Relaxed structures: P63/mmc YSF(10-10) on Pnma CsPbBr3(010)

2 cells of YSF(10-10) on 2 of CsPbBr3(010), with [1-210] along [001]; the film is strained by +0.9% and −1.4% in the plane and +0.7% along its normal. The learned potential PET-MAD placed the film on the substrate, for up to three pairs of terminations. DFT then relaxed up to 6 Å on each side of the interface, with the rest of the substrate held and the rest of the film rigid, and the same atoms of each slab alone.

The interface (48 Br, 16 Cs, 48 F, 16 Pb, 48 S and 48 Y atoms), relaxed in r2SCAN+rVV10:
224
Lattice="7.9385 0 0 0 16.858 0 0 0 57.6" pbc="T T F"
Br 0.334 0.029 6.881
Br 3.622 4.257 6.886
Br 0.334 8.458 6.881
Br 3.622 12.686 6.886
Cs 7.91 3.66 7.168
Cs 4.011 7.874 7.168
Cs 7.91 12.089 7.168
Cs 4.011 16.303 7.168
Br 5.485 1.664 9.487
Br 6.424 5.88 9.49
Br 5.485 10.093 9.487
Br 6.424 14.309 9.49
Pb 3.96 4.213 9.808
Pb 0.011 8.424 9.804
Pb 3.96 12.642 9.808
Pb 0.011 16.853 9.804
Br 1.503 2.573 10.277
Br 2.468 6.785 10.277
Br 1.503 11.002 10.277
Br 2.468 15.214 10.277
Cs 3.791 0.582 12.839
Br 4.482 4.184 12.839
Cs 0.179 4.796 12.839
Br 7.426 8.398 12.839
Cs 3.791 9.011 12.839
Br 4.482 12.613 12.839
Cs 0.179 13.225 12.839
Br 7.426 16.827 12.839
Br 1.507 2.561 15.37
Br 2.463 6.776 15.37
Br 1.507 10.99 15.37
Br 2.463 15.204 15.37
Pb 0 0 15.779
Pb 3.969 4.215 15.779
Pb 0 8.429 15.779
Pb 3.969 12.643 15.779
Br 5.476 1.653 16.187
Br 6.432 5.868 16.187
Br 5.476 10.083 16.187
Br 6.432 14.297 16.187
Br 0.513 0.031 18.718
Cs 7.76 3.633 18.718
Br 3.457 4.245 18.718
Cs 4.148 7.847 18.718
Br 0.513 8.46 18.718
Cs 7.76 12.062 18.718
Br 3.457 12.674 18.718
Cs 4.148 16.276 18.718
Br 5.476 1.653 21.249
Br 6.432 5.868 21.249
Br 5.476 10.083 21.249
Br 6.432 14.297 21.249
Pb 0 0 21.657
Pb 3.969 4.215 21.657
Pb 0 8.429 21.657
Pb 3.969 12.643 21.657
Br 1.507 2.561 22.065
Br 2.463 6.776 22.065
Br 1.507 10.99 22.065
Br 2.463 15.204 22.065
Cs 3.756 0.756 24.314
Cs 0.298 13.158 24.4
Br 7.164 16.598 24.412
Br 4.079 4.662 24.65
Br 4.893 12.293 24.695
Cs 7.775 4.505 24.889
Br 7.729 8.446 25.023
Cs 3.998 8.49 24.95
Br 2.546 15.006 26.351
Br 2.068 11.019 26.627
Br 1.538 1.863 26.799
Br 5.502 2.133 26.991
Pb 4.253 12.7 27.434
Pb 0.018 16.136 27.35
Pb 3.433 4.103 27.801
Pb 0.042 9.145 27.871
Br 6.862 6.533 28.171
Br 7.316 13.022 28.23
Br 5.259 10.008 28.261
Br 2.882 7.218 28.5
F 7.506 1.285 28.927
F 3.412 1.829 29.327
S 1.228 15.67 29.749
S 5.295 15.68 29.666
Y 5.522 1.507 29.872
S 1.34 4.245 29.926
Y 1.408 1.529 30.131
S 5.123 4.23 30.083
Y 7.225 5.7 30.904
Y 7.211 14.215 30.904
Y 3.215 5.885 31.033
F 3.246 9.938 31.146
F 7.338 9.996 31.075
Y 3.288 14.944 31.245
F 7.33 1.332 31.269
F 3.007 0.41 31.413
S 5.124 12.883 32.042
F 5.088 1.702 32.081
S 5.297 7.307 32.124
S 1.412 12.917 32.06
S 1.183 7.308 32.158
Y 5.262 10.086 32.23
F 1.433 2.111 32.266
Y 1.316 10.122 32.291
S 7.227 4.336 33.318
S 7.238 15.658 33.307
Y 3.286 1.588 33.427
Y 7.259 1.602 33.449
S 3.277 4.379 33.374
F 7.242 10.516 33.444
F 3.3 10.471 33.483
S 3.32 15.723 33.78
F 1.282 1.335 34.509
F 5.284 1.626 34.492
Y 1.283 5.804 34.501
Y 5.262 5.818 34.497
F 1.288 9.645 34.495
F 5.284 9.619 34.478
Y 5.299 14.135 34.523
Y 1.273 14.171 34.522
F 3.283 1.54 35.713
F 7.252 1.54 35.713
S 3.279 7.215 35.718
S 7.248 7.215 35.718
Y 3.283 9.969 35.705
Y 7.253 9.969 35.705
S 3.281 12.724 35.717
S 7.25 12.724 35.717
Y 1.298 1.541 36.878
Y 5.268 1.541 36.878
S 1.297 4.295 36.861
S 5.267 4.295 36.861
F 1.299 9.969 36.87
F 5.268 9.969 36.87
S 1.294 15.644 36.861
S 5.263 15.644 36.861
F 3.283 1.541 38.045
F 7.252 1.541 38.045
Y 3.28 5.755 38.045
Y 7.249 5.755 38.045
F 3.283 9.97 38.048
F 7.253 9.97 38.048
Y 3.28 14.184 38.044
Y 7.25 14.184 38.044
F 1.298 1.54 39.223
F 5.268 1.54 39.223
S 1.294 7.215 39.228
S 5.264 7.215 39.228
Y 1.299 9.969 39.215
Y 5.268 9.969 39.215
S 1.296 12.724 39.228
S 5.266 12.724 39.228
Y 3.283 1.541 40.389
Y 7.252 1.541 40.389
S 3.282 4.295 40.371
S 7.251 4.295 40.371
F 3.283 9.969 40.38
F 7.253 9.969 40.38
S 3.278 15.644 40.371
S 7.248 15.644 40.371
F 1.298 1.541 41.555
F 5.268 1.541 41.555
Y 1.295 5.755 41.555
Y 5.264 5.755 41.555
F 1.299 9.97 41.559
F 5.268 9.97 41.559
Y 1.296 14.184 41.555
Y 5.265 14.184 41.555
F 3.283 1.54 42.734
F 7.252 1.54 42.734
S 3.279 7.215 42.738
S 7.248 7.215 42.738
Y 3.283 9.969 42.725
Y 7.253 9.969 42.725
S 3.281 12.724 42.738
S 7.25 12.724 42.738
Y 1.298 1.541 43.899
Y 5.268 1.541 43.899
S 1.297 4.295 43.882
S 5.267 4.295 43.882
F 1.299 9.969 43.891
F 5.268 9.969 43.891
S 1.294 15.644 43.882
S 5.263 15.644 43.882
F 3.283 1.145 45.11
F 7.252 1.145 45.11
Y 3.282 5.709 45.078
Y 7.252 5.709 45.078
F 3.283 9.798 45.127
F 7.252 9.798 45.127
Y 3.281 14.262 45.077
Y 7.251 14.262 45.077
F 1.301 2.048 46.117
F 5.271 2.048 46.117
S 1.297 7.238 46.086
S 5.267 7.238 46.086
S 1.297 12.734 46.137
S 5.266 12.734 46.137
Y 1.298 9.986 46.231
Y 5.267 9.986 46.231
Y 3.279 1.621 47.325
Y 7.249 1.621 47.325
F 3.282 10.432 47.446
F 7.251 10.432 47.446
S 3.285 4.402 47.542
S 7.254 4.402 47.542
S 3.282 15.669 47.485
S 7.252 15.669 47.485
F 1.297 9.33 48.371
F 5.266 9.33 48.371
F 1.298 1.489 48.471
F 5.267 1.489 48.471
Y 1.299 6.155 48.515
Y 5.268 6.155 48.515
Y 1.301 13.968 48.5
Y 5.27 13.968 48.5
Y 3.283 9.94 49.653
Y 7.252 9.94 49.653
S 3.287 12.747 49.725
S 7.257 12.747 49.725
S 3.284 7.202 49.886
S 7.253 7.202 49.886
F 1.299 10.114 50.692
F 5.268 10.114 50.692

The strained slab of P63/mmc YSF(10-10) alone (48 F, 48 S and 48 Y atoms), relaxed in r2SCAN+rVV10:
144
Lattice="7.9385 0 0 0 16.858 0 0 0 35.84" pbc="T T F"
F 7.379 1.691 6.985
F 3.355 1.71 7.344
S 1.14 15.628 7.784
S 5.278 15.744 7.917
Y 5.452 1.598 8.029
S 5.31 4.358 8.041
S 1.315 4.312 8.079
Y 1.318 1.495 8.186
Y 7.198 14.487 9.23
Y 3.298 5.558 9.281
Y 7.282 5.595 9.266
F 3.272 9.941 9.342
F 7.247 9.97 9.338
Y 3.189 14.957 9.309
F 7.264 1.21 9.404
F 2.946 0.413 9.547
F 5.016 1.829 10.188
S 1.327 12.908 10.248
S 5.164 12.898 10.229
S 1.319 7.263 10.312
S 5.275 7.262 10.311
F 1.368 2.078 10.372
Y 1.294 10.108 10.471
Y 5.252 10.104 10.469
Y 3.25 1.522 11.567
Y 7.263 1.593 11.598
S 3.287 4.306 11.631
S 7.237 4.317 11.608
S 7.241 15.702 11.616
F 3.274 10.491 11.685
F 7.242 10.516 11.681
S 3.292 15.691 11.905
F 5.273 1.54 12.615
F 1.272 1.375 12.671
Y 1.296 5.835 12.698
Y 5.256 5.844 12.698
F 1.283 9.6 12.679
F 5.261 9.6 12.68
Y 1.28 14.136 12.701
Y 5.268 14.117 12.691
F 3.275 1.54 13.899
F 7.244 1.54 13.899
S 3.271 7.214 13.904
S 7.24 7.214 13.904
Y 3.275 9.969 13.891
Y 7.245 9.969 13.891
S 3.273 12.724 13.903
S 7.242 12.724 13.903
S 1.289 4.295 15.047
S 5.258 4.295 15.047
S 1.286 15.644 15.047
S 5.255 15.644 15.047
Y 1.29 1.54 15.065
Y 5.259 1.54 15.065
F 1.29 9.968 15.056
F 5.26 9.968 15.056
F 3.275 1.54 16.231
F 7.244 1.54 16.231
Y 3.271 5.755 16.231
Y 7.241 5.755 16.231
F 3.275 9.97 16.235
F 7.244 9.97 16.235
Y 3.272 14.184 16.23
Y 7.242 14.184 16.23
F 1.29 1.54 17.409
F 5.259 1.54 17.409
S 1.286 7.214 17.414
S 5.255 7.214 17.414
Y 1.291 9.969 17.401
Y 5.26 9.969 17.401
S 1.288 12.724 17.414
S 5.257 12.724 17.414
Y 3.275 1.54 18.575
Y 7.244 1.54 18.575
S 3.274 4.295 18.558
S 7.243 4.295 18.558
F 3.275 9.968 18.566
F 7.244 9.968 18.566
S 3.27 15.644 18.558
S 7.239 15.644 18.558
F 1.29 1.54 19.741
F 5.259 1.54 19.741
Y 1.287 5.755 19.741
Y 5.256 5.755 19.741
F 1.291 9.97 19.745
F 5.26 9.97 19.745
Y 1.288 14.184 19.741
Y 5.257 14.184 19.741
F 3.275 1.54 20.92
F 7.244 1.54 20.92
S 3.271 7.214 20.924
S 7.24 7.214 20.924
Y 3.275 9.969 20.912
Y 7.245 9.969 20.912
S 3.273 12.724 20.924
S 7.242 12.724 20.924
Y 1.29 1.54 22.085
Y 5.259 1.54 22.085
S 1.289 4.295 22.068
S 5.258 4.295 22.068
F 1.29 9.968 22.077
F 5.26 9.968 22.077
S 1.286 15.644 22.068
S 5.255 15.644 22.068
F 3.275 1.145 23.296
F 7.244 1.145 23.296
Y 3.274 5.708 23.264
Y 7.243 5.708 23.264
F 3.275 9.798 23.314
F 7.244 9.798 23.314
Y 3.273 14.262 23.263
Y 7.242 14.262 23.263
F 1.293 2.047 24.303
F 5.262 2.047 24.303
S 1.289 7.238 24.273
S 5.258 7.238 24.273
S 1.288 12.733 24.323
S 5.258 12.733 24.323
Y 1.29 9.986 24.417
Y 5.259 9.986 24.417
Y 3.271 1.621 25.511
Y 7.24 1.621 25.511
F 3.274 10.431 25.632
F 7.243 10.431 25.632
S 3.277 4.402 25.728
S 7.246 4.402 25.728
S 3.274 15.668 25.671
S 7.244 15.668 25.671
F 1.288 9.33 26.557
F 5.258 9.33 26.557
F 1.29 1.488 26.657
F 5.259 1.488 26.657
Y 1.291 6.154 26.701
Y 5.26 6.154 26.701
Y 1.293 13.967 26.686
Y 5.262 13.967 26.686
Y 3.275 9.939 27.839
Y 7.244 9.939 27.839
S 3.279 12.746 27.911
S 7.248 12.746 27.911
S 3.276 7.201 28.072
S 7.245 7.201 28.072
F 1.291 10.113 28.878
F 5.26 10.113 28.878

The interface (48 Br, 16 Cs, 48 F, 16 Pb, 48 S and 48 Y atoms), relaxed in r2SCAN+rVV10:
224
Lattice="7.9385 0 0 0 16.858 0 0 0 57.6" pbc="T T F"
Br 1.505 2.503 6.553
Br 2.477 6.724 6.553
Br 1.505 10.932 6.553
Br 2.477 15.153 6.553
Pb 3.928 4.142 6.775
Pb 0.044 8.354 6.775
Pb 3.928 12.571 6.775
Pb 0.044 16.783 6.775
Br 5.606 1.722 7.334
Br 6.309 5.936 7.341
Br 5.606 10.151 7.334
Br 6.309 14.365 7.341
Br 0.515 0.004 9.601
Br 3.457 4.221 9.605
Br 0.515 8.433 9.601
Br 3.457 12.65 9.605
Cs 7.768 3.653 9.652
Cs 4.153 7.87 9.651
Cs 7.768 12.082 9.652
Cs 4.153 16.299 9.651
Br 5.476 1.653 12.198
Br 6.432 5.868 12.198
Br 5.476 10.083 12.198
Br 6.432 14.297 12.198
Pb 0 0 12.606
Pb 3.969 4.215 12.606
Pb 0 8.429 12.606
Pb 3.969 12.643 12.606
Br 1.507 2.561 13.014
Br 2.463 6.776 13.014
Br 1.507 10.99 13.014
Br 2.463 15.204 13.014
Cs 3.791 0.582 15.545
Br 4.482 4.184 15.545
Cs 0.179 4.796 15.545
Br 7.426 8.398 15.545
Cs 3.791 9.011 15.545
Br 4.482 12.613 15.545
Cs 0.179 13.225 15.545
Br 7.426 16.827 15.545
Br 1.507 2.561 18.076
Br 2.463 6.776 18.076
Br 1.507 10.99 18.076
Br 2.463 15.204 18.076
Pb 0 0 18.485
Pb 3.969 4.215 18.485
Pb 0 8.429 18.485
Pb 3.969 12.643 18.485
Br 5.476 1.653 18.893
Br 6.432 5.868 18.893
Br 5.476 10.083 18.893
Br 6.432 14.297 18.893
Br 0.513 0.031 21.424
Cs 7.76 3.633 21.424
Br 3.457 4.245 21.424
Cs 4.148 7.847 21.424
Br 0.513 8.46 21.424
Cs 7.76 12.062 21.424
Br 3.457 12.674 21.424
Cs 4.148 16.276 21.424
Br 6.346 14.39 23.72
Br 5.445 10.086 23.873
Br 6.412 5.846 23.955
Br 5.53 1.623 24.1
Pb 0.041 0.023 24.223
Pb 3.959 12.579 24.363
Pb 3.965 4.253 24.509
Pb 7.876 8.395 24.525
Br 2.413 6.732 24.61
Br 1.505 2.491 24.661
Br 2.601 15.345 24.724
Br 1.456 11.072 24.935
Cs 0.084 13.883 26.848
Cs 3.73 8.93 27.118
Br 4.956 12.325 27.12
Cs 7.822 4.421 27.212
Br 7.406 7.942 27.296
Br 4.092 4.2 27.402
Cs 3.893 0.512 27.497
Br 7.354 1.122 28.656
F 7.636 12.084 29.076
F 3.446 11.936 29.707
S 1.388 14.963 29.811
Y 5.599 12.142 30.049
S 5.404 14.87 29.998
S 1.529 9.415 30.175
S 5.447 9.387 30.173
Y 1.45 12.228 30.431
Y 7.378 16.384 31.032
Y 7.457 8.154 31.349
F 3.437 3.825 31.435
F 7.432 3.818 31.423
Y 3.47 8.176 31.467
F 7.373 12.439 31.507
Y 3.353 15.643 31.491
F 2.932 13.406 31.774
F 5.053 11.988 32.215
S 1.544 0.852 32.324
S 5.296 0.87 32.306
S 1.478 6.487 32.415
S 5.463 6.488 32.412
Y 1.472 3.636 32.571
Y 5.425 3.643 32.557
F 1.495 11.608 32.564
S 7.433 14.967 33.544
S 7.405 9.447 33.693
Y 3.417 12.236 33.694
Y 7.444 12.223 33.726
F 7.416 3.218 33.764
F 3.449 3.277 33.777
S 3.463 9.45 33.776
S 3.499 14.919 34.067
F 5.449 12.208 34.694
F 1.453 4.145 34.776
F 5.446 4.144 34.773
Y 1.461 7.919 34.811
Y 5.445 7.908 34.811
F 1.444 12.481 34.795
Y 1.442 16.451 34.788
Y 5.483 16.488 34.758
S 3.45 1.019 36.002
S 7.42 1.019 36.002
Y 3.455 3.773 35.989
Y 7.424 3.773 35.989
S 3.452 6.528 36.002
S 7.421 6.528 36.002
F 3.454 12.202 35.998
F 7.423 12.202 35.998
S 1.465 9.448 37.146
S 5.434 9.448 37.146
S 1.469 14.957 37.146
S 5.438 14.957 37.146
F 1.47 3.772 37.155
F 5.439 3.772 37.155
Y 1.47 12.202 37.163
Y 5.439 12.202 37.163
F 3.455 3.774 38.333
F 7.424 3.774 38.333
Y 3.452 7.988 38.329
Y 7.421 7.988 38.329
F 3.454 12.202 38.329
F 7.423 12.202 38.329
Y 3.451 16.417 38.33
Y 7.42 16.417 38.33
S 1.466 1.019 39.513
S 5.435 1.019 39.513
Y 1.47 3.773 39.5
Y 5.439 3.773 39.5
S 1.468 6.528 39.513
S 5.437 6.528 39.513
F 1.47 12.202 39.508
F 5.439 12.202 39.508
F 3.455 3.772 40.665
F 7.424 3.772 40.665
S 3.45 9.448 40.656
S 7.419 9.448 40.656
Y 3.454 12.202 40.674
Y 7.423 12.202 40.674
S 3.453 14.957 40.656
S 7.422 14.957 40.656
F 1.47 3.774 41.844
F 5.439 3.774 41.844
Y 1.467 7.988 41.839
Y 5.436 7.988 41.839
F 1.47 12.202 41.84
F 5.439 12.202 41.84
Y 1.466 16.417 41.84
Y 5.436 16.417 41.84
S 3.45 1.019 43.023
S 7.42 1.019 43.023
Y 3.455 3.773 43.01
Y 7.424 3.773 43.01
S 3.452 6.528 43.023
S 7.421 6.528 43.023
F 3.454 12.202 43.018
F 7.423 12.202 43.018
F 1.47 3.772 44.175
F 5.439 3.772 44.175
S 1.465 9.448 44.167
S 5.434 9.448 44.167
Y 1.47 12.202 44.184
Y 5.439 12.202 44.184
S 1.469 14.957 44.167
S 5.438 14.957 44.167
F 3.454 3.602 45.412
F 7.424 3.602 45.412
Y 3.453 8.066 45.361
Y 7.422 8.066 45.361
F 3.454 11.807 45.395
F 7.423 11.807 45.395
Y 3.454 16.371 45.363
Y 7.423 16.371 45.363
S 1.469 1.042 46.371
S 5.438 1.042 46.371
S 1.468 6.537 46.422
S 5.437 6.537 46.422
F 1.473 12.709 46.402
F 5.442 12.709 46.402
Y 1.469 3.79 46.516
Y 5.438 3.79 46.516
Y 3.451 12.283 47.61
Y 7.42 12.283 47.61
F 3.453 4.236 47.731
F 7.422 4.236 47.731
S 3.454 9.472 47.77
S 7.423 9.472 47.77
S 3.456 15.064 47.827
S 7.425 15.064 47.827
F 1.468 3.134 48.656
F 5.437 3.134 48.656
Y 1.472 7.771 48.785
Y 5.441 7.771 48.785
F 1.469 12.151 48.756
F 5.439 12.151 48.756
Y 1.47 16.816 48.799
Y 5.439 16.816 48.799
Y 3.454 3.744 49.938
Y 7.424 3.744 49.938
S 3.459 6.55 50.01
S 7.428 6.55 50.01
S 3.455 1.006 50.17
S 7.424 1.006 50.17
F 1.47 3.917 50.977
F 5.439 3.917 50.977
